Relaxed point defects in ZrScMgN3 (P3112)

Each is one defect in a periodic cell, named by the atoms that it adds and removes. Nearby atoms may have rearranged, and its site needn't be the most stable one. Unless it was free, the lattice is the bulk crystal's, which may come from another functional.

One N vacancy (Mg12N35Sc12Zr12), relaxed in r2SCAN:
71
Lattice="-5.5113 0 7.8112 -11.0226 0 0 16.5339 -9.5459 0" pbc="T T T"
Mg 3.638 -7.366 0.045
Sc 0.914 -5.829 0.002
Zr 3.686 -4.226 0.002
Mg -4.597 -2.657 0.003
Sc -7.336 -1.069 0.003
Zr 6.53 -8.993 0.055
Sc -1.885 -1.12 0.052
N 8.261 -9.06 1.294
N 13.78 -9.061 1.299
N 5.506 -7.456 1.276
N 11.021 -7.446 1.308
N 2.754 -5.751 1.303
N 8.267 -5.752 1.304
N -0.002 -4.284 1.305
N 5.511 -4.284 1.303
N -2.755 -2.668 1.302
N 2.759 -2.672 1.309
N -5.512 -0.98 1.31
N -0.001 -0.963 1.282
Zr 4.574 -9.008 2.595
Zr 10.108 -9.002 2.623
Mg 1.84 -7.411 2.601
Mg 7.345 -7.414 2.614
Sc -0.918 -5.829 2.593
Sc 4.594 -5.829 2.607
Zr -3.692 -4.253 2.6
Zr 1.82 -4.221 2.601
Mg -6.438 -2.657 2.593
Mg -0.924 -2.659 2.612
Sc -9.18 -1.073 2.616
Sc -3.665 -1.062 2.605
N 6.36 -9.053 3.901
N 11.857 -9.064 3.925
N 3.71 -7.4 3.903
N 9.225 -7.407 3.916
N 0.935 -5.827 3.91
N 6.447 -5.823 3.899
N -1.91 -4.283 3.905
N 3.604 -4.283 3.907
N -4.559 -2.626 3.917
N 0.954 -2.627 3.902
N -1.816 -1.051 3.904
N -7.326 -1.039 3.932
Mg 2.737 -9.023 5.212
Mg 8.199 -9.013 5.166
Sc 5.502 -7.423 5.204
Sc 0.029 -7.349 5.16
Zr -2.755 -5.854 5.213
Zr 2.77 -5.844 5.204
Mg -5.507 -4.267 5.212
Mg 0.003 -4.236 5.206
Sc -2.74 -2.656 5.211
Sc -8.27 -2.64 5.221
Zr -5.482 -1.161 5.163
Zr -11.035 -1.077 5.205
N 4.664 -9.056 6.511
N 1.782 -7.409 6.505
N 7.31 -7.403 6.511
N -0.939 -5.834 6.506
N 4.573 -5.821 6.51
N -3.603 -4.284 6.51
N 1.909 -4.282 6.51
N -6.47 -2.612 6.516
N -0.951 -2.632 6.51
N -9.195 -1.041 6.515
N -3.704 -1.045 6.51
Zr 6.446 -9.004 7.809
Mg 3.698 -7.418 7.809
Sc 0.906 -5.839 7.799
Zr -7.332 -4.248 7.808
Mg -4.595 -2.629 7.81
